Relaxed structures: amorphous Sn76Hf24 oxide

A learned potential made each cell by melting and quenching, and DFT then relaxed it at 0 K.

A cell of the glass, with its volume free (Hf8O66Sn25), relaxed in r2SCAN+rVV10:
99
Lattice="10.7819 0 0 0 10.7819 0 0 0 10.7819" pbc="T T T"
O 8.415 9.314 0.092
Sn 1.343 10.344 0.311
O 10.106 6.621 0.493
Sn 10.161 1.972 0.729
O 0.927 8.464 0.779
O 4.917 0.836 0.928
O 1.106 3.074 1.003
O 5.414 6.878 0.991
O 4.992 3.712 1.088
O 10.276 0.1 1.317
O 7.794 4.537 1.549
O 1.629 5.869 1.49
Sn 3.625 2.349 1.585
O 2.136 0.671 1.75
Sn 5.874 5.123 2.05
Sn 8.619 9.846 2.074
O 7.596 1.108 2.24
Hf 0.471 7.359 2.447
O 6.69 9.315 2.429
O 9.957 2.896 2.481
O 9.316 8.047 2.559
Sn 5.696 0.278 2.675
Hf 0.834 4.247 2.72
O 4.168 9.423 2.792
O 2.829 3.692 2.913
Sn 8.075 2.987 2.969
O 10.174 5.63 2.974
Sn 5.371 7.863 3.114
O 6.927 6.585 3.17
O 4.084 1.363 3.339
O 4.527 5.93 3.45
O 1.295 9.067 3.421
Sn 2.639 10.596 3.502
O 6.241 3.493 3.695
O 1.726 6.028 4.012
Hf 8.714 6.565 4.091
O 9.043 10.213 4.066
O 8.543 4.508 4.535
Sn 3.289 4.748 4.543
O 0.899 3.539 4.641
O 6.176 0.153 4.69
O 1.165 0.62 4.742
O 10.444 7.604 4.723
O 8.581 2.15 4.895
Sn 0.064 9.648 4.985
O 5.279 8.203 5.179
O 3.357 10.614 5.372
Sn 6.949 3.57 5.622
Sn 7.953 0.358 5.662
O 3.813 3.347 5.905
Sn 10.123 3.579 5.896
Sn 1.094 6.651 5.866
O 8.085 6.78 5.938
O 3.139 6.01 6.204
Sn 5.011 10.101 6.279
Hf 2.37 1.435 6.38
O 1.337 8.545 6.425
O 9.721 10.46 6.429
O 5.962 5.072 6.535
O 10.774 5.3 6.697
Sn 4.964 6.943 6.724
O 6.799 1.949 6.774
O 0.212 2.125 6.954
O 6.85 10.054 7.047
O 8.434 3.929 7.147
O 1.594 0.024 7.537
O 4.016 8.614 7.482
O 4.149 0.691 7.555
Sn 7.771 5.941 7.686
O 2.403 2.868 7.919
Sn 4.002 4.104 7.965
Sn 10.496 0.501 8.105
O 6.422 7.401 8.169
O 8.866 8.894 8.328
Hf 2.163 8.916 8.355
O 4.523 5.948 8.457
O 8.659 0.959 8.554
Hf 7.306 2.602 8.757
O 5.25 2.845 8.831
O 0.826 7.344 8.805
O 9.02 6.406 9.103
Sn 7.42 9.971 9.079
O 7.282 4.635 9.338
O 0.301 9.743 9.408
Hf 4.535 0.794 9.611
O 6.563 0.931 9.658
Sn 1.581 3.155 9.736
O 2.771 4.751 9.685
O 5.534 9.411 9.734
O 0.133 4.582 9.832
Sn 9.854 8.111 9.848
O 2.892 10.25 9.82
O 0.487 1.421 9.868
Hf 5.018 7.473 9.857
O 3.06 7.635 9.937
Sn 1.53 6.21 10.313
O 3.163 2.1 10.419
O 8.794 2.898 10.444
Sn 8.973 4.979 10.55

A cell of the glass, with its volume free (Hf8O66Sn25), relaxed in r2SCAN+rVV10:
99
Lattice="10.7516 0 0 0 10.7516 0 0 0 10.7516" pbc="T T T"
O 5.526 0.361 0.183
O 0.76 4.666 0.229
Sn 3.213 6.747 0.375
O 8.938 3.53 0.518
O 3.561 4.777 0.459
O 4.784 7.862 0.56
Sn 0.431 9.048 0.885
Hf 2.118 3.236 1.003
Sn 9.705 5.386 1.062
O 9.385 10.116 1.072
Hf 6.554 7.294 1.184
Hf 9.504 1.686 1.317
Sn 7.01 3.633 1.388
O 10.487 7.225 1.369
O 7.748 5.535 1.6
O 6.853 9.543 1.67
O 7.33 1.696 1.942
O 4.025 1.991 1.909
O 1.556 10.269 1.925
O 0.591 2.294 2.009
O 2.422 7.387 2.182
Hf 5.477 0.456 2.366
O 5.693 4.319 2.672
O 10.667 5.079 2.885
O 7.929 7.607 2.861
O 2.358 3.822 2.977
O 5.327 7.02 2.952
Hf 8.502 9.525 2.981
O 4.459 9.721 3.019
O 9.103 2.998 3.086
O 9.709 0.523 3.273
Sn 0.673 6.881 3.266
O 10.567 8.736 3.289
Sn 4.236 3.283 3.459
Sn 3.717 8.075 3.768
Sn 0.93 10.379 3.813
O 7.197 0.007 3.882
Hf 0.349 3.222 3.853
O 5.32 1.647 4.08
Sn 8.23 1.683 4.404
Sn 6.752 6.958 4.359
O 2.2 6.896 4.619
O 1.221 1.382 4.708
O 7.52 5.299 4.872
O 2.557 9.566 4.851
O 10.422 6.643 5.126
O 7.917 8.484 5.268
O 1.314 4.167 5.409
O 5.076 7.627 5.433
O 9.804 2.494 5.466
O 4.338 3.671 5.461
O 10.386 9.941 5.514
O 7.113 2.876 5.666
Sn 5.391 1.9 6.066
O 3.418 1.59 6.35
Sn 1.263 6 6.286
Sn 9.711 8.128 6.264
O 5.287 10.505 6.264
O 7.995 0.563 6.38
Sn 0.027 1 6.416
Sn 3.314 10.359 6.614
Sn 7.643 4.547 6.679
O 3.17 5.602 6.763
Hf 6.972 9.559 6.843
Hf 2.736 3.515 6.862
O 8.68 6.166 7.228
Sn 4.623 6.861 7.306
O 0.593 7.572 7.409
O 1.41 10.36 7.392
O 3.337 8.476 7.482
O 1.25 2.25 7.563
O 5.921 5.144 7.614
O 1.019 4.782 7.948
O 6.284 7.869 7.851
O 8.75 8.698 7.883
O 6.055 2.011 8.029
O 8.694 3.443 8.121
O 9.972 0.792 8.192
Sn 8.085 1.457 8.288
O 3.875 3.356 8.566
Sn 1.687 8.698 8.596
O 3.445 0.212 8.677
O 6.989 10.432 8.663
Sn 7.907 6.988 8.901
Sn 1.384 1.041 9.161
Sn 10.425 4.079 9.223
O 3.897 6.377 9.16
Sn 5.03 4.743 9.524
Sn 4.654 1.582 9.606
O 9.411 5.806 9.8
O 0.771 10.003 9.879
O 0.182 2.293 10.221
O 6.518 6.001 10.16
O 8.326 1.201 10.307
O 1.682 7.755 10.34
O 2.763 1.875 10.427
O 5.863 3.188 10.478
O 7.809 8.214 10.497
Sn 7.386 10.209 10.596
